Relaxed structures from a DFT study of TiCl4 adsorbed on hydroxylated wurtzite ZnO(0001), with 5.6 bridging OH per nm²

They can include metastable forms and reference structures, such as a clean host or a free molecule. Learned potentials proposed many of the starting structures, and made any amorphous part.

A slab (Cl4H12O54TiZn48), relaxed in r2SCAN+rVV10 with the first 54 atoms held:
119
Lattice="11.174 0 0 -5.587 9.677 0 0 0 33" pbc="T T F"
H 0.863 1.576 5
H 6.45 1.576 5
H 0.863 4.802 5
H 6.45 4.801 5
H 0.863 8.027 5
H 6.45 8.027 5
O 0.86 1.577 5.964
O 6.447 1.577 5.964
O 3.672 3.197 5.997
O 9.259 3.197 5.997
O 0.86 4.803 5.964
O 6.447 4.803 5.964
O -1.915 6.423 5.997
O 3.672 6.423 5.997
O 0.86 8.028 5.964
O 6.447 8.029 5.964
O -1.915 9.648 5.997
O 3.672 9.649 5.997
Zn 4.475 1.585 6.592
Zn 10.062 1.585 6.592
Zn 1.898 3.19 6.626
Zn 7.486 3.19 6.626
Zn -1.112 4.81 6.592
Zn 4.475 4.81 6.592
Zn -3.688 6.416 6.626
Zn 1.899 6.416 6.626
Zn -1.112 8.036 6.592
Zn 4.475 8.036 6.592
Zn -3.688 9.642 6.626
Zn 1.898 9.642 6.626
O 4.606 1.587 8.586
O 10.193 1.587 8.586
O 1.752 3.179 8.559
O 7.339 3.179 8.559
O -0.981 4.812 8.586
O 4.606 4.812 8.586
O 1.752 6.405 8.559
O 7.339 6.405 8.559
O -0.981 8.038 8.586
O 4.606 8.038 8.586
O -3.836 9.63 8.559
O 1.752 9.63 8.559
Zn 3.638 3.2 9.166
Zn 9.225 3.2 9.166
Zn -1.949 6.425 9.166
Zn 3.638 6.425 9.166
Zn -1.949 9.651 9.166
Zn 3.638 9.651 9.166
Zn 0.864 1.565 9.272
Zn 6.451 1.565 9.272
Zn 0.864 4.791 9.272
Zn 6.451 4.79 9.272
Zn 0.864 8.016 9.272
Zn 6.451 8.016 9.272
O 3.615 3.235 11.123
O 9.236 3.177 11.145
O -1.963 6.379 11.145
O 3.622 6.455 11.137
O -1.965 9.671 11.128
O 0.882 1.575 11.218
O 6.413 1.553 11.205
O 0.888 4.836 11.207
O 6.457 4.782 11.217
O 0.846 8.056 11.197
O 3.614 9.613 11.18
O 6.456 7.985 11.266
Zn 10.163 1.552 11.75
Zn -1.043 8.032 11.712
Zn 4.527 1.629 11.789
Zn 7.377 3.142 11.813
Zn -0.982 4.789 11.783
Zn 4.548 4.837 11.763
Zn -3.779 9.631 11.845
Zn 1.801 3.22 11.878
Zn 7.405 6.355 11.905
Zn 1.791 6.466 11.876
Zn 4.557 8.01 11.861
Zn 1.755 9.643 11.915
O -1.152 8.029 13.633
O 10.209 1.51 13.725
O 4.411 1.726 13.721
O -0.921 4.717 13.746
O 4.598 4.946 13.69
O 7.409 3.058 13.76
O 1.743 3.232 13.816
O 1.763 6.628 13.805
O -3.777 9.609 13.835
O 7.3 0.009 13.881
O 7.444 6.25 13.938
O 4.606 7.999 13.882
Zn 9.268 3.144 14.233
Zn 0.888 1.594 14.332
Zn 6.505 7.931 14.325
Zn 3.583 9.626 14.319
Zn 3.707 0.016 14.355
Zn 6.388 4.614 14.381
Zn -1.798 6.354 14.389
Zn 3.652 3.384 14.548
Zn 3.567 6.387 14.546
Zn 6.219 1.593 14.582
Zn 0.932 4.964 14.569
Zn 0.626 8.091 14.562
O 5.551 3.275 15.698
O 2.674 4.807 15.696
O -0.247 6.419 15.716
O -0.312 9.659 15.685
O 9.426 0.33 16.281
O 9.211 3.013 16.317
H 9.208 2.033 16.456
Cl -4.125 8.044 16.65
H -0.439 9.654 16.638
Cl 0.94 1.556 16.734
H -1.127 3.286 16.718
H 5.617 3.37 16.652
H 2.74 4.896 16.651
H -0.337 6.5 16.669
Cl 3.997 7.172 17.097
Ti 5.025 9.279 17.238
Cl 10.271 0.142 19.349

A slab (Cl4H12O54TiZn48), relaxed in r2SCAN+rVV10 with the first 54 atoms held:
119
Lattice="11.174 0 0 -5.587 9.677 0 0 0 33" pbc="T T F"
H 0.863 1.576 5
H 6.45 1.576 5
H 0.863 4.802 5
H 6.45 4.801 5
H 0.863 8.027 5
H 6.45 8.027 5
O 0.86 1.577 5.964
O 6.447 1.577 5.964
O 3.672 3.197 5.997
O 9.259 3.197 5.997
O 0.86 4.803 5.964
O 6.447 4.803 5.964
O -1.915 6.423 5.997
O 3.672 6.423 5.997
O 0.86 8.028 5.964
O 6.447 8.029 5.964
O -1.915 9.648 5.997
O 3.672 9.649 5.997
Zn 4.475 1.585 6.592
Zn 10.062 1.585 6.592
Zn 1.898 3.19 6.626
Zn 7.486 3.19 6.626
Zn -1.112 4.81 6.592
Zn 4.475 4.81 6.592
Zn -3.688 6.416 6.626
Zn 1.899 6.416 6.626
Zn -1.112 8.036 6.592
Zn 4.475 8.036 6.592
Zn -3.688 9.642 6.626
Zn 1.898 9.642 6.626
O 4.606 1.587 8.586
O 10.193 1.587 8.586
O 1.752 3.179 8.559
O 7.339 3.179 8.559
O -0.981 4.812 8.586
O 4.606 4.812 8.586
O 1.752 6.405 8.559
O 7.339 6.405 8.559
O -0.981 8.038 8.586
O 4.606 8.038 8.586
O -3.836 9.63 8.559
O 1.752 9.63 8.559
Zn 3.638 3.2 9.166
Zn 9.225 3.2 9.166
Zn -1.949 6.425 9.166
Zn 3.638 6.425 9.166
Zn -1.949 9.651 9.166
Zn 3.638 9.651 9.166
Zn 0.864 1.565 9.272
Zn 6.451 1.565 9.272
Zn 0.864 4.791 9.272
Zn 6.451 4.79 9.272
Zn 0.864 8.016 9.272
Zn 6.451 8.016 9.272
O 9.172 3.205 11.116
O 3.6 6.377 11.135
O -1.976 6.467 11.142
O 3.624 9.631 11.104
O 0.867 1.561 11.203
O 6.454 1.602 11.245
O 3.6 3.18 11.156
O 0.863 4.795 11.206
O 6.474 4.846 11.229
O 0.876 7.992 11.246
O 6.471 8.025 11.216
O -1.971 9.648 11.164
Zn 10.138 1.59 11.685
Zn -1.043 4.825 11.691
Zn 4.564 8.004 11.686
Zn 4.548 1.579 11.782
Zn 4.579 4.788 11.753
Zn -1.025 8.047 11.808
Zn 1.81 9.634 11.813
Zn 1.746 3.177 11.894
Zn 7.378 3.241 11.914
Zn 1.799 6.36 11.934
Zn -3.816 9.639 11.925
Zn 7.397 6.448 11.964
O 10.057 1.592 13.596
O -1.09 4.832 13.602
O 4.498 7.972 13.6
O 4.604 4.708 13.704
O 4.582 1.584 13.777
O -0.958 8.108 13.793
O 1.859 9.641 13.793
O 1.689 3.163 13.855
O 7.367 3.292 13.918
O 1.811 6.288 13.945
O -3.841 9.66 13.89
O -3.729 6.514 13.953
Zn 6.486 1.592 14.297
Zn 3.563 3.182 14.262
Zn 9.284 3.215 14.339
Zn 0.931 8.01 14.337
Zn 3.747 9.618 14.305
Zn -1.839 6.446 14.435
Zn 3.727 6.351 14.38
Zn -1.973 9.664 14.412
Zn 0.634 1.571 14.573
Zn 0.62 4.747 14.604
Zn 6.369 4.951 14.607
Zn 6.245 8.069 14.589
O -0.328 3.14 15.688
O 5.289 6.482 15.668
O 5.279 9.643 15.666
O -0.557 6.111 15.95
O 6.373 1.194 16.239
O 1.068 8.036 16.355
H 0.352 7.341 16.49
H -0.417 3.08 16.643
Cl 3.484 3.51 16.631
H 5.239 6.306 16.612
H 5.159 9.608 16.619
H -0.92 5.568 16.656
H 0.761 8.897 16.68
Cl 3.617 0.248 16.776
Cl 6.693 4.024 17.017
Ti 5.322 2.052 17.223
Cl 5.676 1.527 19.334

A slab (Cl4H12O54TiZn48), relaxed in r2SCAN+rVV10 with the first 54 atoms held:
119
Lattice="11.174 0 0 -5.587 9.677 0 0 0 33" pbc="T T F"
H 0.863 1.576 5
H 6.45 1.576 5
H 0.863 4.802 5
H 6.45 4.801 5
H 0.863 8.027 5
H 6.45 8.027 5
O 0.86 1.577 5.964
O 6.447 1.577 5.964
O 3.672 3.197 5.997
O 9.259 3.197 5.997
O 0.86 4.803 5.964
O 6.447 4.803 5.964
O -1.915 6.423 5.997
O 3.672 6.423 5.997
O 0.86 8.028 5.964
O 6.447 8.029 5.964
O -1.915 9.648 5.997
O 3.672 9.649 5.997
Zn 4.475 1.585 6.592
Zn 10.062 1.585 6.592
Zn 1.898 3.19 6.626
Zn 7.486 3.19 6.626
Zn -1.112 4.81 6.592
Zn 4.475 4.81 6.592
Zn -3.688 6.416 6.626
Zn 1.899 6.416 6.626
Zn -1.112 8.036 6.592
Zn 4.475 8.036 6.592
Zn -3.688 9.642 6.626
Zn 1.898 9.642 6.626
O 4.606 1.587 8.586
O 10.193 1.587 8.586
O 1.752 3.179 8.559
O 7.339 3.179 8.559
O -0.981 4.812 8.586
O 4.606 4.812 8.586
O 1.752 6.405 8.559
O 7.339 6.405 8.559
O -0.981 8.038 8.586
O 4.606 8.038 8.586
O -3.836 9.63 8.559
O 1.752 9.63 8.559
Zn 3.638 3.2 9.166
Zn 9.225 3.2 9.166
Zn -1.949 6.425 9.166
Zn 3.638 6.425 9.166
Zn -1.949 9.651 9.166
Zn 3.638 9.651 9.166
Zn 0.864 1.565 9.272
Zn 6.451 1.565 9.272
Zn 0.864 4.791 9.272
Zn 6.451 4.79 9.272
Zn 0.864 8.016 9.272
Zn 6.451 8.016 9.272
O 3.588 3.208 11.133
O 9.185 3.166 11.136
O -1.974 6.389 11.132
O 3.613 6.447 11.132
O -1.999 9.629 11.132
O 3.598 9.671 11.136
O 0.913 1.575 11.242
O 6.418 1.575 11.204
O 0.893 4.828 11.237
O 6.453 4.792 11.215
O 0.866 8.034 11.214
O 6.481 7.998 11.237
Zn 4.524 1.58 11.728
Zn 10.179 1.58 11.743
Zn -1.022 4.774 11.711
Zn 4.55 4.816 11.716
Zn -1.038 8.021 11.715
Zn 4.565 8.062 11.709
Zn 1.792 3.212 11.943
Zn 7.346 3.166 11.898
Zn 7.394 6.369 11.918
Zn 1.807 6.457 11.918
Zn -3.795 9.615 11.943
Zn 1.758 9.66 11.897
O 4.507 4.861 13.646
O -1.08 7.973 13.645
O 4.581 8.144 13.649
O 4.417 1.578 13.652
O 10.261 1.578 13.693
O -1.007 4.688 13.654
O 7.315 0.018 13.855
O 7.316 3.134 13.855
O 7.443 6.279 13.921
O 1.856 6.55 13.919
O 1.779 3.297 13.962
O -3.808 9.534 13.961
Zn 9.201 0.038 14.277
Zn 9.201 3.116 14.284
Zn -1.825 6.324 14.348
Zn 3.762 6.51 14.348
Zn 3.699 3.233 14.391
Zn 0.788 4.948 14.425
Zn 6.375 7.883 14.425
Zn -1.888 9.601 14.391
Zn 0.857 1.577 14.522
Zn 6.208 1.576 14.598
Zn 6.274 4.734 14.552
Zn 0.686 8.095 14.555
O 5.306 3.232 15.677
O -0.237 6.243 15.688
O 5.346 6.597 15.69
O -0.282 9.602 15.676
O 9.515 0.206 16.219
O -1.672 2.929 16.227
H 5.29 3.182 16.638
H -1.387 3.754 16.639
H -0.265 6.212 16.649
H 4.234 9.058 16.615
H -0.296 9.653 16.637
H 5.319 6.627 16.652
Cl 1.134 1.577 16.755
Ti 9.6 1.562 17.639
Cl 7.375 1.552 18.03
Cl -0.913 3.237 19.026
Cl 4.688 9.56 19.014

A slab (H12O54Zn48), relaxed in r2SCAN+rVV10 with the first 54 atoms held:
114
Lattice="11.174 0 0 -5.587 9.677 0 0 0 29" pbc="T T F"
H 0.863 1.576 5
H 6.45 1.576 5
H 0.863 4.802 5
H 6.45 4.801 5
H 0.863 8.027 5
H 6.45 8.027 5
O 0.86 1.577 5.964
O 6.447 1.577 5.964
O 3.672 3.197 5.997
O 9.259 3.197 5.997
O 0.86 4.803 5.964
O 6.447 4.803 5.964
O -1.915 6.423 5.997
O 3.672 6.423 5.997
O 0.86 8.028 5.964
O 6.447 8.029 5.964
O -1.915 9.648 5.997
O 3.672 9.649 5.997
Zn 4.475 1.585 6.592
Zn 10.062 1.585 6.592
Zn 1.898 3.19 6.626
Zn 7.486 3.19 6.626
Zn -1.112 4.81 6.592
Zn 4.475 4.81 6.592
Zn -3.688 6.416 6.626
Zn 1.899 6.416 6.626
Zn -1.112 8.036 6.592
Zn 4.475 8.036 6.592
Zn -3.688 9.642 6.626
Zn 1.898 9.642 6.626
O 4.606 1.587 8.586
O 10.193 1.587 8.586
O 1.752 3.179 8.559
O 7.339 3.179 8.559
O -0.981 4.812 8.586
O 4.606 4.812 8.586
O 1.752 6.405 8.559
O 7.339 6.405 8.559
O -0.981 8.038 8.586
O 4.606 8.038 8.586
O -3.836 9.63 8.559
O 1.752 9.63 8.559
Zn 3.638 3.2 9.166
Zn 9.225 3.2 9.166
Zn -1.949 6.425 9.166
Zn 3.638 6.425 9.166
Zn -1.949 9.651 9.166
Zn 3.638 9.651 9.166
Zn 0.864 1.565 9.272
Zn 6.451 1.565 9.272
Zn 0.864 4.791 9.272
Zn 6.451 4.79 9.272
Zn 0.864 8.016 9.272
Zn 6.451 8.016 9.272
O 9.224 0.011 11.134
O 3.599 3.168 11.113
O 9.203 3.189 11.136
O -1.973 9.644 11.119
O 0.897 1.55 11.214
O 6.482 1.597 11.214
O 0.894 4.817 11.228
O 6.422 4.754 11.225
O 3.57 6.392 11.153
O -2.017 6.458 11.159
O 6.422 8.012 11.199
O 0.89 8.04 11.26
Zn -1.023 4.814 11.64
Zn 4.571 1.58 11.73
Zn 4.522 8.027 11.693
Zn -1.019 8.079 11.749
Zn 10.192 1.608 11.783
Zn 4.518 4.763 11.772
Zn 7.412 0.01 11.895
Zn 1.8 3.167 11.904
Zn 7.276 6.389 11.857
Zn -3.787 9.599 11.898
Zn 7.397 3.187 11.964
Zn 1.774 6.418 11.979
O 4.621 1.529 13.637
O -1.036 4.935 13.576
O 4.443 8.01 13.618
O -0.879 1.677 13.733
O 4.422 4.699 13.705
O -1.039 8.052 13.735
O -3.765 9.425 13.83
O 7.505 0.072 13.879
O 1.774 3.177 13.854
O 7.489 3.22 13.941
O 7.241 6.341 13.864
Zn -2.058 6.479 13.934
O 1.71 6.453 14.073
Zn 9.405 0.044 14.317
Zn 3.684 6.374 14.347
Zn -1.782 3.288 14.395
Zn 0.729 4.718 14.427
Zn 0.803 8.205 14.425
Zn 3.697 0.039 14.533
Zn 3.665 3.02 14.517
Zn 6.212 7.976 14.534
Zn 0.965 1.418 14.56
Zn 6.36 1.621 14.557
Zn 6.22 4.733 14.578
O 2.716 1.501 15.743
O 5.465 3.159 15.737
O 5.262 6.414 15.706
O -0.045 9.536 15.738
O 5.346 9.623 15.705
O -0.487 3.89 15.848
H -0.139 3.26 16.485
H 2.778 1.457 16.7
H 5.442 3.149 16.697
H 5.151 6.446 16.659
H -0.033 9.471 16.696
H 5.231 9.542 16.655
